Relaxed structures: TiClF

Films of TiClF with (11-20) faces were cut to different thicknesses. Each has the bulk's composition, and bare surfaces. Indices refer to the conventional cell of the ordered crystal (P63/mmc). The in-plane lattice was held at the bulk's, and all atoms relaxed.

TiClF (P63/mmc), spin-polarized, relaxed in LDA (Quantum ESPRESSO):
{"group": "P6_3/mmc", "cell": {"a": 4.039, "c": 7.748}, "sites": [["Cl", "2d", "1/3", "2/3", 0.75], ["F", "2a", 0, 0, 0], ["Ti", "2b", 0, 0, 0.25]]}

The (11-20) surface of TiClF (P63/mmc), 4.0 Å film, spin-polarized, relaxed in LDA (Quantum ESPRESSO):
12
Lattice="7.7483 0 0 0 6.9964 0 0 0 15.0194" pbc="T T F"
Cl 1.937 1.744 5.91
Cl 5.811 5.252 5.91
F 0 0 7.515
F 3.874 0 7.515
Ti 5.811 0.002 7.514
F 0 3.498 7.504
Ti 1.937 3.496 7.506
F 3.874 3.498 7.504
Ti 5.811 3.5 7.506
Ti 1.937 6.995 7.514
Cl 5.811 1.754 9.109
Cl 1.937 5.242 9.109

The (11-20) surface of TiClF (P63/mmc), 6.1 Å film, spin-polarized, relaxed in LDA (Quantum ESPRESSO):
18
Lattice="7.7483 0 0 0 6.9964 0 0 0 17.0389" pbc="T T F"
Cl 1.937 1.001 6.239
Cl 5.811 5.996 6.239
F 0 3.498 7.021
F 3.874 3.498 7.021
Ti 1.937 3.085 7.3
Ti 5.811 3.912 7.3
F 0 0 8.519
F 3.874 0 8.519
Ti 1.937 0.486 8.519
Cl 5.811 1.925 8.519
Cl 1.937 5.071 8.519
Ti 5.811 6.51 8.519
Ti 1.937 3.085 9.739
Ti 5.811 3.912 9.739
F 0 3.498 10.018
F 3.874 3.498 10.018
Cl 1.937 1.001 10.8
Cl 5.811 5.996 10.8

The (11-20) surface of TiClF (P63/mmc), 8.1 Å film, spin-polarized, relaxed in LDA (Quantum ESPRESSO):
24
Lattice="7.7483 0 0 0 6.9964 0 0 0 19.0583" pbc="T T F"
Cl 1.937 1.19 5.622
Cl 5.811 5.807 5.622
F 0 3.498 6.946
F 3.874 3.498 6.946
Ti 1.937 2.999 7.126
Ti 5.811 3.997 7.126
F 0 0 7.852
F 3.874 0 7.852
Ti 1.937 0.56 7.904
Ti 5.811 6.436 7.904
Cl 5.811 2.329 8.857
Cl 1.937 4.667 8.857
Cl 1.937 1.169 10.201
Cl 5.811 5.827 10.201
Ti 5.811 2.938 11.154
F 0 3.498 11.206
F 3.874 3.498 11.206
Ti 1.937 4.058 11.154
Ti 5.811 0.499 11.932
Ti 1.937 6.498 11.932
F 0 0 12.112
F 3.874 0 12.112
Cl 5.811 2.308 13.436
Cl 1.937 4.688 13.436
